Relaxed crystal structures

ZnC2O4 (P21/c), relaxed in r2SCAN+rVV10:
{"group": "P2_1/n", "cell": {"a": 5.76, "b": 5.003, "c": 5.331, "beta": 113.72}, "sites": [["Zn", "2a", 0, 0, 0], ["C", "4e", 0.0871, 0.1236, 0.5441], ["O", "4e", 0.175, 0.2107, 0.3779], ["O", "4e", 0.1283, 0.2214, 0.7742]]}

MgC2O4 (P21/c), relaxed in r2SCAN+rVV10:
{"group": "P2_1/n", "cell": {"a": 5.711, "b": 4.95, "c": 5.371, "beta": 114.68}, "sites": [["Mg", "2a", 0, 0, 0], ["C", "4e", 0.0881, 0.1249, 0.5446], ["O", "4e", 0.1791, 0.2104, 0.3806], ["O", "4e", 0.1266, 0.2248, 0.7716]]}

Ti2O3(C2O4) (C2/m), relaxed in r2SCAN+rVV10:
{"group": "C2/m", "cell": {"a": 9.683, "b": 3.777, "c": 8.474, "beta": 124.88}, "sites": [["Ti", "4i", 0.8935, 0, 0.1165], ["C", "4i", 0.0902, 0, 0.5275], ["O", "2a", 0, 0, 0], ["O", "4i", 0.6548, 0, 0.9005], ["O", "4i", 0.1027, 0, 0.3864], ["O", "4i", 0.7959, 0, 0.2987]]}

TiO(C2O4) (Imm2), relaxed in r2SCAN+rVV10:
{"group": "Imm2", "cell": {"a": 5.391, "b": 9.978, "c": 3.751}, "sites": [["Ti", "2a", 0, 0, 0.05], ["O", "2a", 0, 0, 0.5039], ["C", "4d", 0, 0.577, 0.5013], ["O", "8e", 0.2909, 0.1315, 0.0035]]}

TiO(C2O4) (Immm), relaxed in r2SCAN+rVV10:
{"group": "Immm", "cell": {"a": 5.412, "b": 10.059, "c": 3.674}, "sites": [["Ti", "2a", 0, 0, 0], ["O", "2c", 0, 0, 0.5], ["C", "4h", 0, 0.5764, 0.5], ["O", "8n", 0.2917, 0.1305, 0]]}

TaCO4 (Cmmm), relaxed in r2SCAN+rVV10:
{"group": "Cmmm", "cell": {"a": 16.115, "b": 5.927, "c": 3.799}, "sites": [["Ta", "4g", 0.1771, 0, 0], ["O", "4e", 0.25, 0.25, 0], ["O", "4h", 0.16, 0, 0.5], ["C", "4i", 0, 0.1295, 0], ["O", "8p", 0.0698, 0.222, 0]]}

Ta2B2O7(C2O4) (Amm2), relaxed in r2SCAN+rVV10:
{"group": "Amm2", "cell": {"a": 3.797, "b": 7.624, "c": 20.704}, "sites": [["Ta", "2a", 0, 0, 0.8444], ["Ta", "2a", 0, 0, 0.5694], ["B", "4d", 0, 0.1617, 0.9755], ["C", "4d", 0, 0.101, 0.7072], ["O", "2a", 0, 0, 0.0051], ["O", "2b", 0.5, 0, 0.8314], ["O", "2b", 0.5, 0, 0.5824], ["O", "4d", 0, 0.1738, 0.7614], ["O", "4d", 0, 0.1725, 0.6529], ["O", "4d", 0, 0.1756, 0.9095], ["O", "4d", 0, 0.3077, 0.0125]]}

Ta2B2O7(C2O4) (Cm), relaxed in r2SCAN+rVV10:
{"group": "Cm", "cell": {"a": 20.191, "b": 7.624, "c": 3.811, "beta": 93.9}, "sites": [["Ta", "2a", 0, 0, 0], ["Ta", "2a", 0.2813, 0, 0.2337], ["B", "4b", 0.374, 0.3381, 0.1656], ["C", "4b", 0.1402, 0.1009, 0.1244], ["O", "2a", 0.0123, 0, 0.5237], ["O", "2a", 0.268, 0, 0.7199], ["O", "2a", 0.8486, 0, 0.2436], ["O", "4b", 0.0849, 0.1734, 0.0644], ["O", "4b", 0.1954, 0.1726, 0.1839], ["O", "4b", 0.3393, 0.1929, 0.2425], ["O", "4b", 0.4336, 0.3234, 0.0138]]}

Ta2B2O7(C2O4) (Cm), relaxed in PBE:
{"group": "Cm", "cell": {"a": 20.72, "b": 7.694, "c": 3.855, "beta": 92.36}, "sites": [["Ta", "2a", 0, 0, 0], ["Ta", "2a", 0.2776, 0, 0.1318], ["B", "4b", 0.3707, 0.3387, 0.0958], ["C", "4b", 0.1385, 0.1002, 0.0726], ["O", "2a", 0.0114, 0, 0.5188], ["O", "2a", 0.2661, 0, 0.6225], ["O", "2a", 0.8424, 0, 0.1412], ["O", "4b", 0.084, 0.1731, 0.0432], ["O", "4b", 0.1931, 0.1719, 0.1013], ["O", "4b", 0.3344, 0.193, 0.1362], ["O", "4b", 0.4346, 0.3247, 0.0109]]}

Nb2B2O7(C2O4) (Cm), relaxed in r2SCAN+rVV10:
{"group": "Cm", "cell": {"a": 19.823, "b": 7.639, "c": 3.88, "beta": 92.62}, "sites": [["Nb", "2a", 0, 0, 0.98], ["Nb", "2a", 0.2825, 0, 0.3285], ["B", "4b", 0.3741, 0.3387, 0.2013], ["C", "4b", 0.1409, 0.1006, 0.1586], ["O", "2a", 0.0108, 0, 0.5245], ["O", "2a", 0.2703, 0, 0.7865], ["O", "2a", 0.8482, 0, 0.2826], ["O", "4b", 0.0861, 0.1724, 0.0667], ["O", "4b", 0.1954, 0.1722, 0.2502], ["O", "4b", 0.3408, 0.1931, 0.2986], ["O", "4b", 0.4326, 0.3248, 0.0271]]}

Ta2O3(C2O4)2 (Cmmm), relaxed in r2SCAN+rVV10:
{"group": "Cmmm", "cell": {"a": 11.897, "b": 10.821, "c": 3.787}, "sites": [["Ta", "4g", 0.1594, 0, 0], ["O", "2a", 0, 0, 0], ["O", "4h", 0.1816, 0, 0.5], ["C", "8p", 0.3089, 0.226, 0], ["O", "8p", 0.3192, 0.1118, 0], ["O", "8p", 0.1156, 0.1924, 0]]}

Ta2O3(C2O4)2 (C2/m), relaxed in r2SCAN+rVV10:
{"group": "C2/m", "cell": {"a": 11.873, "b": 10.664, "c": 3.783, "beta": 103.83}, "sites": [["Ta", "4i", 0.1624, 0, 0.0579], ["C", "8j", 0.189, 0.2718, 0.9223], ["O", "2a", 0, 0, 0], ["O", "4i", 0.1899, 0, 0.5665], ["O", "8j", 0.1114, 0.1908, 0.9155], ["O", "8j", 0.1777, 0.3826, 0.8169]]}

AgCO2 (P21/c), relaxed in r2SCAN+rVV10:
{"group": "P2_1/c", "cell": {"a": 3.201, "b": 6.379, "c": 9.304, "beta": 101.61}, "sites": [["Ag", "4e", 0.6336, 0.4945, 0.1532], ["C", "4e", 0.0964, 0.1111, -0.0032], ["O", "4e", 0.3487, 0.1727, 0.1104], ["O", "4e", -0.0096, 0.2108, 0.879]]}

CdC2O4 (P21/c), relaxed in r2SCAN+rVV10:
{"group": "P2_1/n", "cell": {"a": 5.77, "b": 5.221, "c": 5.854, "beta": 114.83}, "sites": [["Cd", "2a", 0, 0, 0], ["C", "4e", 0.0804, 0.1248, 0.5371], ["O", "4e", 0.1776, 0.1979, 0.3904], ["O", "4e", 0.1042, 0.2381, 0.7331]]}

Ti2O3(C2O4) (P-1), relaxed in r2SCAN+rVV10:
{"group": "P-1", "cell": {"a": 4.861, "b": 3.744, "c": 7.31, "alpha": 82.39, "beta": 72.35, "gamma": 71.53}, "sites": [["Ti", "2i", 0.6091, 0.1702, 0.1296], ["C", "2i", -0.0254, 0.1169, 0.4073], ["O", "1a", 0, 0, 0], ["O", "2i", 0.4653, 0.2962, 0.8948], ["O", "2i", 0.7356, 1.1275, 0.3705], ["O", "2i", 0.1632, 0.2799, 0.3126]]}

Ti2O3(C2O4) (P2/m), relaxed in r2SCAN+rVV10:
{"group": "P2/m", "cell": {"a": 6.304, "b": 6.659, "c": 3.732, "beta": 106.78}, "sites": [["Ti", "2m", 0.2012, 0, 0.8548], ["C", "2i", 0, 0.384, 0], ["O", "1d", 0.5, 0, 0], ["O", "2m", 0.8539, 0, 0.6646], ["O", "4o", 0.1477, 0.3013, 0.8867]]}
